Relaxed surfaces of AsTa29N50 (Cm)

Miller indices refer to the conventional cell with roughly a = 10.3 Å, b = 19.3 Å, c = 10.3 Å, beta = 90.1°. A slab's termination, or an adsorbate's site, needn't be the most stable one. Unless it was free, the lattice is the bulk crystal's, which may come from another functional.

A (010) slab (2 As, 100 N and 58 Ta atoms), relaxed in r2SCAN with the first 64 atoms held:
160
Lattice="10.2807 0 0 0.0256 10.3303 0 0 0 32.4284" pbc="T T F"
N 4.672 1.366 13.213
N 1.997 1.819 13.205
Ta 6.518 1.982 13.208
Ta 3.794 3.203 13.222
N 8.305 3.371 13.208
N 5.642 3.822 13.2
Ta 7.192 5.178 13.196
N 5.661 6.529 13.246
N 8.371 6.98 13.171
Ta 6.551 8.369 13.183
N 4.705 8.973 13.226
Ta 3.177 10.323 13.229
N 7.597 10.322 13.197
N 2.751 5.219 13.265
Ta 3.803 7.116 13.289
N 2.055 8.475 13.258
N 2.438 0.028 15.118
Ta 8.267 -0.001 15.109
N 9.794 1.354 15.118
N 7.128 1.815 15.136
Ta 1.373 1.949 15.121
Ta 8.909 3.196 15.14
N 3.164 3.312 15.118
N 0.475 3.796 15.134
N 7.858 5.184 15.133
N 0.503 6.533 15.146
Ta 8.923 7.124 15.112
N 7.157 8.512 15.109
N 9.809 8.974 15.108
Ta 1.997 5.132 15.192
Ta 1.374 8.373 15.186
N 3.224 6.971 15.369
Ta 3.102 0.017 17.059
N 4.67 1.317 17.059
N 1.968 1.819 17.059
Ta 6.497 1.964 17.059
Ta 3.743 3.192 17.059
N 8.291 3.359 17.059
N 5.61 3.798 17.059
N 2.588 4.955 17.059
Ta 7.122 5.164 17.059
N 5.656 6.539 17.059
N 8.257 7.019 17.059
As 4 7.204 17.059
Ta 6.612 8.416 17.059
N 1.86 8.69 17.059
N 4.64 8.904 17.059
N 7.585 10.313 17.059
N 3.224 6.971 18.749
Ta 1.997 5.132 18.927
Ta 1.374 8.373 18.932
N 2.438 0.028 19.001
Ta 8.267 -0.001 19.01
N 9.794 1.354 19
N 7.128 1.815 18.983
Ta 1.373 1.949 18.997
Ta 8.909 3.196 18.979
N 3.164 3.312 19
N 0.475 3.796 18.985
N 7.858 5.184 18.986
N 0.503 6.533 18.973
Ta 8.923 7.124 19.006
N 7.157 8.512 19.01
N 9.809 8.974 19.01
N 9.859 1.389 7.144
N 0.419 6.721 7.204
N 7.2 1.762 7.43
N 2.962 3.452 7.371
N 7.767 4.875 7.352
N 2.976 6.947 7.43
N 7.518 8.549 7.362
N 2.328 0.046 7.479
Ta 8.766 3.219 7.534
Ta 8.349 0.107 7.586
Ta 1.416 2.04 7.577
N 0.376 3.852 7.634
Ta 1.896 5.149 7.633
Ta 1.613 8.5 7.578
As 9.146 7.546 7.706
N 10.003 9.123 7.777
Ta 7.19 5.154 9.129
N 5.68 6.569 9.183
Ta 6.578 8.35 9.24
N 4.713 8.993 9.244
Ta 3.156 0.037 9.337
N 4.62 1.41 9.313
Ta 6.51 1.966 9.291
Ta 3.772 3.253 9.29
N 5.615 3.818 9.272
N 8.421 6.945 9.27
Ta 3.8 7.133 9.274
N 7.647 0.039 9.398
N 1.908 1.867 9.396
N 8.32 3.305 9.385
N 2.623 5.19 9.413
N 2.055 8.498 9.423
N 7.153 8.484 11.213
Ta 8.304 0.02 11.307
N 9.806 1.376 11.323
N 7.125 1.829 11.282
Ta 1.351 2.008 11.339
Ta 8.904 3.263 11.315
N 3.192 3.386 11.274
N 7.905 5.183 11.263
N 0.538 6.543 11.303
N 3.27 6.972 11.308
Ta 8.952 7.11 11.257
N 9.853 8.975 11.312
N 2.479 10.328 11.293
N 0.494 3.833 11.361
Ta 2.049 5.196 11.363
Ta 1.423 8.38 11.354
N 5.637 6.523 20.833
Ta 3.778 7.108 20.774
N 4.699 8.971 20.823
N 7.591 0.008 20.946
N 4.687 1.357 20.881
Ta 6.542 1.967 20.886
Ta 3.803 3.174 20.869
N 8.329 3.364 20.922
N 5.641 3.808 20.872
N 2.752 5.221 20.867
Ta 7.171 5.151 20.873
Ta 6.525 8.345 20.891
N 2.04 8.485 20.872
Ta 3.181 10.31 20.857
N 1.97 1.817 20.954
N 8.354 6.969 20.953
N 7.148 1.873 22.819
N 3.255 3.338 22.809
N 7.782 5.166 22.813
N 3.265 7.033 22.755
N 7.087 8.478 22.836
N 2.546 10.315 22.784
Ta 1.399 1.954 22.933
N 0.557 3.783 22.939
Ta 2.073 5.166 22.892
N 0.538 6.517 22.92
Ta 8.946 7.105 22.949
Ta 1.423 8.365 22.908
N 9.803 8.937 22.938
Ta 8.31 10.322 22.934
N 9.82 1.35 22.96
Ta 8.935 3.21 22.956
N 4.765 1.324 24.458
Ta 6.618 1.925 24.648
Ta 3.776 3.145 24.636
Ta 7.142 5.168 24.627
N 5.595 6.489 24.606
Ta 3.722 7.094 24.599
Ta 3.237 10.322 24.581
N 2.907 5.194 24.706
Ta 6.584 8.321 24.663
N 2.145 8.547 24.728
N 7.43 0.01 24.755
N 8.222 3.407 24.772
N 8.179 6.905 24.85
N 2.213 1.748 24.85
N 4.741 8.921 25.047
N 5.615 3.719 25.112

A (010) slab (2 As, 100 N and 58 Ta atoms), relaxed in r2SCAN:
160
Lattice="10.2807 0 0 0.0256 10.3303 0 0 0 32.2848" pbc="T T F"
N 9.835 1.419 7.192
N 0.467 6.622 7.234
N 7.23 1.753 7.432
N 2.995 3.42 7.41
N 2.272 0.011 7.477
N 3.087 6.892 7.467
N 7.418 8.5 7.483
Ta 1.399 2.011 7.589
Ta 8.829 3.23 7.593
N 0.408 3.848 7.607
Ta 1.978 5.163 7.649
N 8.076 5.236 7.627
Ta 1.463 8.426 7.606
Ta 8.37 10.306 7.651
Ta 8.947 7.138 7.843
N 9.938 9.041 7.863
Ta 6.526 1.933 9.247
N 4.663 8.986 9.247
Ta 3.121 0.019 9.289
N 4.61 1.385 9.27
Ta 3.761 3.211 9.301
N 5.622 3.798 9.283
N 5.692 6.57 9.341
Ta 3.77 7.121 9.273
N 7.658 0.049 9.428
N 1.89 1.849 9.42
N 8.336 3.216 9.409
Ta 7.121 5.142 9.396
Ta 6.515 8.403 9.364
N 2.036 8.471 9.419
N 2.609 5.173 9.461
N 8.439 6.999 9.74
N 7.093 1.801 11.32
N 3.172 3.346 11.298
N 7.712 4.922 11.302
N 3.136 6.998 11.33
N 6.966 8.702 11.286
N 2.457 10.316 11.315
Ta 8.245 0.02 11.389
N 9.813 1.31 11.389
Ta 1.347 1.967 11.381
Ta 8.867 3.176 11.381
N 0.459 3.792 11.394
Ta 1.972 5.148 11.4
N 0.531 6.544 11.405
As 9.178 7.227 11.426
Ta 1.506 8.415 11.391
N 9.807 8.918 11.406
N 8.349 6.965 13.035
Ta 6.505 1.943 13.242
Ta 3.77 3.193 13.228
N 5.614 3.788 13.244
Ta 7.133 5.125 13.17
N 5.649 6.525 13.22
Ta 6.513 8.373 13.172
Ta 3.138 0.002 13.272
N 7.562 0.004 13.288
N 4.653 1.345 13.26
N 1.995 1.812 13.273
N 8.295 3.308 13.288
N 2.738 5.161 13.282
Ta 3.794 7.112 13.258
N 2.033 8.508 13.303
N 4.671 8.964 13.28
N 7.886 5.21 15.124
Ta 8.938 7.105 15.136
N 7.192 8.461 15.131
N 9.813 1.355 15.19
N 7.14 1.805 15.18
Ta 1.382 1.972 15.21
Ta 8.933 3.189 15.19
N 3.166 3.356 15.187
N 0.502 3.811 15.214
Ta 2.053 5.164 15.224
N 0.522 6.52 15.154
N 3.232 6.967 15.22
Ta 1.41 8.356 15.234
N 9.845 8.962 15.185
N 2.461 10.314 15.197
Ta 8.315 10.312 15.183
N 4.673 1.355 17.095
N 1.999 1.805 17.105
Ta 6.523 1.972 17.075
Ta 3.793 3.189 17.094
N 8.307 3.356 17.098
N 5.643 3.811 17.07
Ta 7.193 5.164 17.061
N 5.662 6.52 17.13
N 8.373 6.967 17.065
Ta 3.798 7.105 17.149
Ta 6.551 8.356 17.051
N 4.705 8.962 17.099
Ta 3.174 10.312 17.102
N 7.602 10.314 17.088
N 2.746 5.21 17.161
N 2.052 8.461 17.154
N 2.422 0.004 18.997
Ta 8.278 0.002 19.013
N 9.793 1.345 19.025
N 7.136 1.812 19.012
Ta 1.365 1.943 19.043
N 3.155 3.308 18.997
N 0.474 3.788 19.041
N 7.878 5.161 19.003
Ta 8.934 7.112 19.027
N 7.173 8.508 18.982
N 9.811 8.964 19.005
Ta 8.91 3.193 19.057
Ta 1.992 5.125 19.114
N 0.509 6.525 19.065
Ta 1.373 8.373 19.112
N 3.209 6.965 19.25
Ta 3.104 0.02 20.896
N 4.673 1.31 20.895
Ta 6.487 1.967 20.904
Ta 3.726 3.176 20.904
N 5.599 3.792 20.891
Ta 7.112 5.148 20.885
N 5.671 6.544 20.88
As 4.038 7.227 20.859
Ta 6.646 8.415 20.893
N 4.667 8.918 20.878
N 1.953 1.801 20.965
N 8.312 3.346 20.986
N 2.572 4.922 20.983
N 8.276 6.998 20.955
N 1.825 8.702 20.999
N 7.597 10.316 20.97
N 3.298 6.999 22.545
N 7.75 5.173 22.824
N 2.518 0.049 22.857
N 7.03 1.849 22.865
N 3.195 3.216 22.875
Ta 1.981 5.142 22.888
N 0.552 6.57 22.944
Ta 1.375 8.403 22.921
N 7.176 8.471 22.866
Ta 8.262 0.019 22.996
N 9.751 1.385 23.015
Ta 1.386 1.933 23.038
Ta 8.901 3.211 22.984
N 0.482 3.798 23.002
Ta 8.91 7.121 23.012
N 9.804 8.986 23.038
Ta 3.807 7.138 24.441
N 4.798 9.041 24.422
Ta 7.119 5.163 24.636
Ta 3.23 10.306 24.634
Ta 6.539 2.011 24.696
Ta 3.688 3.23 24.692
N 5.549 3.848 24.678
N 2.935 5.236 24.658
Ta 6.603 8.426 24.679
N 7.412 0.011 24.808
N 8.227 6.892 24.817
N 2.277 8.5 24.802
N 2.09 1.753 24.853
N 8.135 3.42 24.875
N 4.694 1.419 25.093
N 5.607 6.622 25.051

A (130) slab (2 As, 100 N and 58 Ta atoms), relaxed in r2SCAN with the first 66 atoms held:
160
Lattice="10.3303 0 0 -0.0382 18.1699 0 0 0 26.972" pbc="T T F"
Ta 5.158 4.952 11.287
Ta 10.286 15.828 11.359
N 10.303 4.619 11.494
N 3.811 0.904 11.586
N 6.518 0.87 11.553
N 8.656 11.527 11.741
Ta 3.155 15.274 11.668
Ta 7.082 15.285 11.693
N 1.786 11.422 11.807
N 6.962 3.942 11.887
N 3.353 4.01 11.887
Ta 1.973 0.152 12.045
Ta 8.36 0.151 12.075
N 4.924 10.902 12.131
N 1.314 14.531 12.157
N 8.934 14.539 12.163
Ta -0.013 10.455 12.409
Ta 5.133 17.764 12.406
N 3.759 13.711 12.649
N 6.496 13.687 12.65
N 10.277 17.43 12.614
Ta 3.163 9.918 12.744
N 1.794 6.025 12.903
N 8.491 6 12.887
As 7.176 9.709 12.874
N 3.328 16.809 12.988
N 6.937 16.78 13.049
Ta 8.338 12.93 13.074
Ta 1.914 12.952 13.137
N 1.291 9.127 13.237
N 8.877 9.168 13.211
N 5.166 5.411 13.282
Ta 5.098 12.392 13.403
Ta 10.312 5.04 13.485
N 3.773 8.334 13.731
N -0.004 12.046 13.706
Ta 3.18 4.518 13.847
Ta 7.107 4.5 13.826
N 6.515 8.302 13.751
N 6.94 11.26 13.899
N 1.811 0.633 13.989
N 8.467 0.626 14.055
N 3.282 11.436 14.085
Ta 1.942 7.578 14.202
N 1.34 3.752 14.299
N 8.96 3.75 14.288
Ta 8.394 7.494 14.254
N 5.213 0.032 14.433
Ta 5.144 7.055 14.528
Ta 10.279 17.833 14.621
N 3.785 2.95 14.817
N 6.521 2.938 14.839
N 10.294 6.673 14.766
Ta 3.161 17.29 14.951
Ta 7.074 17.326 15.008
N 3.341 6.059 15.149
N 7.001 6.095 15.126
N 1.786 13.435 15.093
N 8.442 13.372 15.07
Ta 1.94 2.177 15.284
Ta 8.364 2.223 15.332
N 5.188 12.771 15.437
N 1.327 16.536 15.41
N 8.933 16.531 15.429
Ta 5.124 1.691 15.67
Ta 10.292 12.439 15.685
N 1.778 14.47 7.437
N 8.46 14.484 7.446
N 5.123 13.885 7.902
Ta 10.284 13.791 8.118
N 3.64 16.819 8.246
N 6.606 16.825 8.256
Ta 3.205 13.244 8.371
Ta 7.034 13.247 8.38
N 1.768 9.174 8.532
N 8.443 9.182 8.685
N 8.962 12.312 8.716
N 1.272 12.33 8.781
Ta 8.148 15.949 8.834
Ta 2.095 15.951 8.821
Ta 5.125 15.798 8.909
N 5.204 8.598 9.14
Ta 10.297 8.458 9.246
N 3.752 11.534 9.263
N 6.502 11.559 9.349
N 10.285 15.234 9.362
Ta 3.193 7.969 9.526
N 8.527 3.792 9.636
N 1.788 3.817 9.658
Ta 1.91 10.839 9.742
N 3.187 14.568 9.746
Ta 7.077 8.035 9.751
Ta 8.351 10.906 9.81
N 7.062 14.567 9.756
N 1.314 7.03 9.918
N 8.988 7.017 9.951
N 5.152 3.19 10.116
Ta 5.101 10.376 10.191
Ta 10.322 3.093 10.354
N 3.794 6.205 10.38
N 6.515 6.242 10.494
N 0.019 9.896 10.471
Ta 3.237 2.597 10.64
Ta 7.086 2.57 10.621
N 1.768 16.75 10.661
N 8.469 16.756 10.68
Ta 1.978 5.498 10.817
Ta 8.348 5.475 10.819
N 3.242 9.283 10.837
N 1.336 1.651 11.045
N 5.137 16.132 11.019
N 8.989 1.675 11.115
N 6.954 9.422 11.095
N 0.035 1.305 15.948
N 3.802 15.738 15.863
N 6.491 15.8 16.014
N 1.802 8.157 16.128
Ta 3.16 11.925 16.123
N 8.477 8.121 16.175
Ta 7.103 11.907 16.151
N 3.335 0.69 16.318
Ta 1.904 14.83 16.334
Ta 8.375 14.803 16.312
N 6.923 0.804 16.527
N 5.169 7.517 16.51
N 8.945 11.158 16.524
N 1.346 11.236 16.617
Ta 5.142 14.305 16.592
Ta -0.001 7.154 16.833
N 10.286 14.217 16.83
N 3.826 10.376 16.999
N 1.913 2.902 17.231
N 8.538 2.897 17.192
Ta 3.185 6.601 17.196
N 6.486 10.427 17.158
Ta 7.087 6.593 17.277
N 6.937 13.549 17.299
N 3.37 13.61 17.306
N 4.92 2.477 17.457
Ta 1.941 9.479 17.452
Ta 8.382 9.463 17.47
N 8.962 5.834 17.574
N 1.349 5.934 17.702
Ta 5.14 8.973 17.746
Ta 0.063 1.656 18.047
N -0.011 8.85 17.979
Ta 3.044 1.539 18.141
As 7.546 1.441 18.152
N 3.851 5.152 18.174
N 6.946 8.221 18.439
N 3.35 8.265 18.426
Ta 8.485 4.203 18.544
N 6.594 5.17 18.469
Ta 1.897 4.222 18.623
N 1.502 0.635 18.734
N 8.936 0.571 18.701
Ta 5.118 3.68 18.83
N 0.029 3.603 19.138
N 6.911 2.674 19.296
N 3.33 3.008 19.562

A (111) slab (2 As, 100 N and 58 Ta atoms), relaxed in r2SCAN with the first 70 atoms held:
160
Lattice="10.8977 0 0 -4.8372 13.7289 0 0 0 29.4013" pbc="T T F"
N -2.647 9.677 11.748
Ta 3.498 4.705 11.789
Ta -0.67 10.039 12.016
Ta -3.477 11.748 12.007
Ta 8.161 3.374 12.171
N -1.446 12.045 12.187
N 3.911 2.79 12.405
Ta 4.328 7.798 12.351
N -0.767 3.515 12.498
N 3.61 9.703 12.477
N 6.357 7.976 12.554
N 8.691 1.265 12.823
N 4.893 5.761 12.798
Ta -0.152 1.491 12.948
N 0.234 6.494 12.873
N -4.325 13.284 12.864
N 0.793 10.889 13.132
Ta 6.864 5.87 13.17
Ta 2.777 11.243 13.32
Ta -0.043 12.958 13.389
Ta 0.671 4.545 13.492
N 1.928 13.349 13.616
Ta 7.715 8.969 13.699
N 7.27 3.975 13.798
N 7 10.869 13.811
N 1.216 2.547 13.887
N 2.656 4.721 13.876
N -1.129 9.176 13.91
N 8.276 6.949 14.148
N 3.887 0.744 14.222
Ta 3.142 2.651 14.274
N 3.625 7.653 14.271
Ta -0.628 7.068 14.51
N 4.176 12.137 14.503
Ta 6.198 12.418 14.668
Ta 8.216 0.456 14.778
Ta 4.031 5.758 14.895
N 10.323 0.875 15.037
N -0.21 5.174 15.13
Ta 0.257 10.181 15.083
N -0.457 12.081 15.196
N 6.021 5.863 15.27
N 2.271 10.376 15.296
N 4.485 3.623 15.516
N 0.771 8.144 15.514
N 7.302 1.963 15.609
N 7.003 8.839 15.607
Ta 6.536 3.853 15.718
Ta 2.758 8.263 15.904
N -3.278 13.044 15.864
Ta -1.397 13.581 15.998
N 2.406 1.925 16.237
Ta 7.439 6.946 16.241
As 0.55 1.675 16.305
N 3.178 6.373 16.537
Ta 3.622 11.389 16.454
N -1.474 7.06 16.62
N 2.898 13.292 16.577
N 5.623 11.535 16.675
N 7.929 4.837 16.851
N 4.145 9.337 16.883
N -0.231 3.137 16.966
Ta -0.922 5.023 17.033
N -0.471 10.045 16.985
N 4.819 0.77 17.201
Ta 6.129 9.472 17.234
Ta 6.826 1.076 17.389
Ta 3.967 2.799 17.455
Ta -0.073 8.138 17.604
N 5.958 3.175 17.678
N -1.923 6.745 7.316
N 8.233 1.365 7.468
Ta -0.092 6.657 8.1
N 4.374 6.123 8.179
Ta -2.417 8.378 8.215
N -4.651 13.609 8.333
N -0.422 8.616 8.424
N 7.238 9.914 8.406
Ta 4.302 13.62 8.361
Ta 5.2 4.345 8.53
N 7.065 4.575 8.529
N 5.542 2.365 8.662
N 1.073 2.804 8.82
N 1.67 6.889 8.77
N 4.427 11.641 8.804
Ta 7.563 2.305 8.968
Ta 6.461 11.589 9.052
Ta 3.482 7.388 9.249
N 2.487 9.482 9.341
Ta 1.445 1.022 9.415
As 0.726 9.507 9.558
N 3.412 0.923 9.747
Ta 8.344 5.388 9.696
N -0.535 5.855 9.78
N 7.87 7.507 9.782
N 8.378 0.586 9.938
N 9.052 3.479 9.926
N -0.112 11.03 9.995
N -2.961 12.495 10.075
N 4.611 4.183 10.32
N 4.838 8.498 10.322
Ta 0.139 3.4 10.357
Ta -0.968 12.767 10.391
Ta 3.829 10.565 10.469
Ta 4.805 2.114 10.673
Ta 6.745 8.84 10.704
N 5.958 10.84 10.824
N 0.525 1.568 11.026
N 6.781 2.276 11.133
Ta 0.948 6.559 11.052
N 2.986 6.785 11.144
N 0.343 8.595 11.065
N 1.487 4.594 11.314
N 5.281 0.088 11.401
N 3.002 12.048 11.397
N 7.669 5.26 11.493
Ta 7.332 0.298 11.67
N 6.561 7.555 17.802
Ta -3.882 12.495 17.809
N 0.31 0.777 17.858
N 1.9 8.237 17.992
N -1.853 12.755 18.02
N 2.946 4.258 18.206
N -3.31 10.524 18.218
N 0.369 6.072 18.26
N 2.857 11.241 18.279
N 8.326 1.845 18.463
Ta 2.525 6.32 18.541
Ta -1.378 10.693 18.812
Ta -0.618 2.233 18.948
Ta 4.363 0.097 19.013
Ta 7.334 3.947 19.122
N -1.492 4.281 19.074
N -1.199 8.628 19.06
Ta 3.353 9.325 19.054
N 6.343 0.255 19.247
N 5.327 9.527 19.294
N 3.627 1.918 19.407
N 3.92 7.265 19.44
N 6.024 12.298 19.499
Ta 5.885 7.278 19.616
N 6.397 5.474 19.714
N -0.023 11.903 19.694
Ta 1.964 11.734 19.925
N 0.736 3.208 20.045
Ta 2.525 3.626 19.993
Ta -0.042 5.346 20.072
Ta 7.816 1.152 20.254
N 2.024 5.488 20.364
Ta 6.743 10.474 20.42
N 2.369 9.984 20.529
N 9.862 1.13 20.574
N 7.134 2.848 20.692
N -2.117 10.374 20.738
N 7.149 8.238 20.81
Ta -1.865 8.377 20.836
N 3.225 12.84 21.028
N -0.869 6.667 21.129
Ta 5.149 12.884 21.072
N 6.028 11.375 21.926

A (11-1) slab (2 As, 100 N and 58 Ta atoms), relaxed in r2SCAN with the first 70 atoms held:
160
Lattice="10.8977 0 0 4.8614 13.7587 0 0 0 29.406" pbc="T T F"
N 4.893 7.035 11.745
Ta 11.047 12.032 11.781
Ta 6.864 6.68 11.901
Ta 4.031 4.955 12.014
N 6.021 4.597 12.167
Ta 4.806 13.372 12.151
Ta 11.871 8.945 12.302
N 6.561 0.176 12.406
N 11.131 7.056 12.481
N 13.897 8.719 12.542
N 12.469 10.928 12.557
N 6.778 13.196 12.568
N 11.327 1.696 12.719
N 3.178 3.407 12.837
N 7.747 10.253 12.896
Ta 2.451 1.485 12.968
N 8.276 5.85 13.098
Ta 14.35 10.865 13.108
Ta 10.27 5.506 13.263
Ta 7.439 3.774 13.366
N 9.424 3.414 13.529
Ta 8.228 12.153 13.548
Ta 4.328 7.742 13.707
N 3.625 5.82 13.812
N 14.796 12.742 13.761
N 6.357 7.565 13.909
N 10.335 11.951 13.997
N 3.842 0.439 14.096
N 6.563 2.25 14.19
N 4.831 9.792 14.174
Ta 5.896 0.343 14.337
N 11.158 9.148 14.256
N 11.668 4.652 14.46
Ta 6.838 9.645 14.502
Ta 2.758 4.281 14.629
Ta 10.825 2.578 14.726
N 1.916 2.197 14.895
Ta 7.715 6.558 15.042
As 11.46 10.798 14.955
N 7.314 11.525 15.15
N 7.003 4.649 15.161
N 13.316 10.898 15.194
N 9.769 6.375 15.275
N 8.251 8.585 15.491
N 12.126 13.308 15.506
N 9.959 1.05 15.554
N 3.61 7.865 15.611
Ta 14.051 12.938 15.659
N 4.145 3.449 15.821
Ta 10.227 8.366 15.884
Ta 6.129 3.118 16
Ta 3.312 1.359 16.102
Ta 3.979 9.804 16.219
N 5.281 1.053 16.285
Ta 11.155 5.343 16.424
N 10.426 3.44 16.536
N 10.679 10.332 16.491
N 2.271 5.158 16.645
N 5.97 9.631 16.62
N 4.497 11.833 16.784
N 7 6.694 16.941
N 11.69 7.369 16.872
N 7.282 13.582 16.909
Ta 6.548 11.663 17.038
N 7.557 2.265 17.166
Ta 2.777 7.229 17.248
Ta 6.719 0.201 17.436
Ta 9.547 1.911 17.373
Ta 7.421 8.597 17.578
N 13.566 13.602 17.66
N 11.029 1.731 7.615
N 11.799 10.591 8.255
N 2.766 3.005 8.445
As 11.862 3.016 8.55
Ta 12.809 12.295 8.524
N 8.223 0.546 8.642
N 14.694 12.146 8.595
N 3.706 6.745 8.705
N 3.688 0.11 8.904
N 11.895 4.872 8.89
Ta 10.237 0.651 9.033
N 8.876 9.366 9.035
Ta 3.052 5.038 9.157
Ta 10.958 9.258 9.3
N 10.186 7.108 9.385
Ta 8.384 7.52 9.415
Ta 4.061 1.87 9.484
N 6.068 2.056 9.684
N 4.548 9.36 9.692
Ta 5.065 11.161 9.774
N 10.943 2.457 9.97
N 7.238 5.813 9.997
N 7.034 11.171 9.978
N 4.537 4.15 10.121
N 5.621 13.428 10.125
Ta 3.553 7.851 10.271
N 12.422 8.252 10.306
N 12.059 12.579 10.262
Ta 6.51 3.968 10.365
Ta 7.588 13.199 10.391
Ta 7.433 0.851 10.547
Ta 11.462 6.07 10.495
N 2.534 5.738 10.948
Ta 8.404 10.189 10.895
N 9.394 0.689 11.116
N 3.21 1.373 11.147
N 10.514 9.975 11.101
N 7.915 8.158 11.188
N 7.9 2.907 11.406
N 10.507 4.678 11.468
N 9.032 12.126 11.514
Ta 9.948 2.678 11.584
N 4.407 11.454 11.586
Ta 3.601 4.15 17.762
N 14.124 9.143 17.908
N 3.051 2.178 18
N 5.646 3.964 17.998
N 9.472 8.489 17.992
N 7.947 10.663 18.229
N 10.424 5.445 18.341
N 4.169 6.155 18.293
Ta 9.984 10.456 18.305
N 10.569 12.481 18.275
N 10.984 0.962 18.574
Ta 6.151 5.995 18.69
Ta 15.037 12.723 18.667
Ta 2.17 0.689 18.88
Ta 7.079 2.923 18.974
Ta 10.808 7.279 18.997
N 6.036 12.309 19.016
N 6.389 8.038 19.085
N 9.042 2.627 19.323
N 6.206 1.167 19.412
N 2.565 4.447 19.481
N 12.779 7.324 19.492
N 7.54 4.823 19.618
N 11.459 9.724 19.565
N 14.004 11.337 19.597
Ta 13.487 9.206 19.748
Ta 9.491 4.915 19.958
Ta 10.165 13.268 19.971
Ta 7.457 11.326 20.1
N 8.229 13.415 20.095
Ta 10.512 1.708 20.353
Ta 3.414 6.159 20.451
N 9.847 6.713 20.529
N 9.39 11.082 20.511
N 1.609 1.805 20.59
N 5.434 6.224 20.75
N 3.939 8.399 20.843
Ta 5.801 8.194 20.871
Ta 1.761 3.771 21.045
N 14.654 13.726 20.971
N 10.71 3.765 21.066
N 11.652 12.426 21.086
N 6.652 10.004 21.188
Ta 11.123 10.519 21.263
Ta 13.57 12.082 21.257
N 2.719 5.22 21.945
N 12.964 10.293 21.907
